Relaxed point defects in Mo3Zn3N (Fd-3m)

Each is one defect in a periodic cell, named by the atoms that it adds and removes. Nearby atoms may have rearranged, and its site needn't be the most stable one. Unless it was free, the lattice is the bulk crystal's, which may come from another functional.

One interstitial N atom (Mo48N17Zn48), relaxed in r2SCAN with the lattice free:
113
Lattice="0 0 -11.2719 11.2719 0 0 0 -11.2719 0" pbc="T T T"
Zn 2.363 -10.819 -10.816
Zn 0.456 -8.912 -10.816
Zn 7.993 -5.178 -10.817
Zn 6.097 -3.282 -10.817
Mo 9.858 -7.042 -10.522
Mo 4.233 -1.417 -10.522
Mo 4.886 -9.866 -9.869
Mo 9.204 -9.866 -9.869
Mo 7.045 -7.7 -9.869
Mo 1.409 -6.388 -9.869
Mo 3.575 -4.23 -9.869
Mo 10.515 -4.23 -9.869
Mo 1.409 -2.071 -9.869
Mo 7.045 -0.76 -9.869
Mo 4.233 -7.042 -9.216
Mo 9.858 -1.417 -9.216
Zn 0.456 -10.819 -8.922
Zn 2.363 -8.912 -8.923
Zn 6.097 -5.178 -8.921
Zn 7.993 -3.282 -8.921
Zn 0.004 -8.46 -8.453
N 5.642 -8.456 -8.466
N 2.819 -5.633 -8.466
Zn 8.454 -5.638 -8.461
N 0 -2.827 -8.466
Zn 5.637 -2.821 -8.461
Zn 2.815 0.001 -8.453
N 8.448 -0.003 -8.466
Zn 8.911 -7.996 -8.003
Zn 10.811 -6.096 -8.003
Zn 3.279 -2.364 -8.003
Zn 5.179 -0.464 -8.003
Mo 7.045 -9.866 -7.71
Mo 1.409 -4.23 -7.711
Mo 9.836 -10.516 -7.078
Mo 4.254 -9.215 -7.078
Mo 2.06 -7.021 -7.078
Mo 6.392 -7.042 -7.057
Mo 4.233 -4.883 -7.057
Mo 9.858 -3.577 -7.057
Mo 0.759 -1.439 -7.078
Mo 7.698 -1.417 -7.057
Mo 7.045 -4.23 -6.399
Mo 1.409 -9.866 -6.347
Zn 10.801 -7.985 -6.114
Zn 8.911 -6.096 -6.103
Zn 5.179 -2.364 -6.103
Zn 3.29 -0.474 -6.114
N 2.917 -8.358 -5.741
N 11.173 -0.102 -5.741
Zn 8.461 -8.46 -5.639
Zn 0.004 -5.646 -5.639
N 5.642 -5.633 -5.643
Zn 2.815 -2.814 -5.639
N 8.448 -2.827 -5.643
Zn 5.629 0.001 -5.639
Zn 7.992 -10.819 -5.187
Zn 6.099 -8.912 -5.187
Zn 2.363 -5.176 -5.187
Zn 0.456 -3.283 -5.187
Mo 4.254 -7.021 -4.884
Mo 9.836 -1.439 -4.884
N 1.409 -9.866 -4.233
Mo 3.523 -9.866 -4.233
Mo 10.568 -9.866 -4.233
Mo 1.409 -7.752 -4.233
Mo 7.045 -6.389 -4.233
Mo 4.886 -4.23 -4.233
Mo 9.204 -4.23 -4.233
Mo 7.045 -2.071 -4.233
Mo 1.409 -0.707 -4.233
Mo 9.836 -7.021 -3.583
Mo 4.254 -1.439 -3.583
Zn 6.099 -10.819 -3.28
Zn 7.992 -8.912 -3.28
Zn 0.456 -5.176 -3.28
Zn 2.363 -3.283 -3.28
Zn 5.629 -8.46 -2.828
Zn 2.815 -5.646 -2.828
N 8.448 -5.633 -2.824
Zn 0.004 -2.814 -2.828
N 5.642 -2.827 -2.824
Zn 8.461 0 -2.828
N 11.173 -8.358 -2.726
N 2.917 -0.102 -2.725
Zn 3.29 -7.985 -2.353
Zn 5.179 -6.096 -2.364
Zn 8.911 -2.364 -2.364
Zn 10.801 -0.474 -2.353
Mo 1.409 -9.866 -2.12
Mo 7.045 -4.23 -2.067
Mo 4.254 -10.516 -1.388
Mo 9.836 -9.215 -1.388
Mo 0.759 -7.021 -1.388
Mo 7.698 -7.042 -1.41
Mo 9.858 -4.883 -1.41
Mo 4.233 -3.577 -1.41
Mo 2.06 -1.439 -1.388
Mo 6.392 -1.417 -1.41
Mo 7.045 -9.866 -0.756
Mo 1.409 -4.23 -0.756
Zn 5.179 -7.996 -0.463
Zn 3.279 -6.096 -0.463
Zn 10.811 -2.364 -0.463
Zn 8.911 -0.463 -0.463
Zn 2.815 -8.46 -0.013
N 8.448 -8.456 0
N -0.001 -5.633 0
Zn 5.637 -5.638 -0.006
N 2.819 -2.827 0
Zn 8.454 -2.821 -0.006
Zn 0.004 0 -0.013
N 5.642 -0.003 0
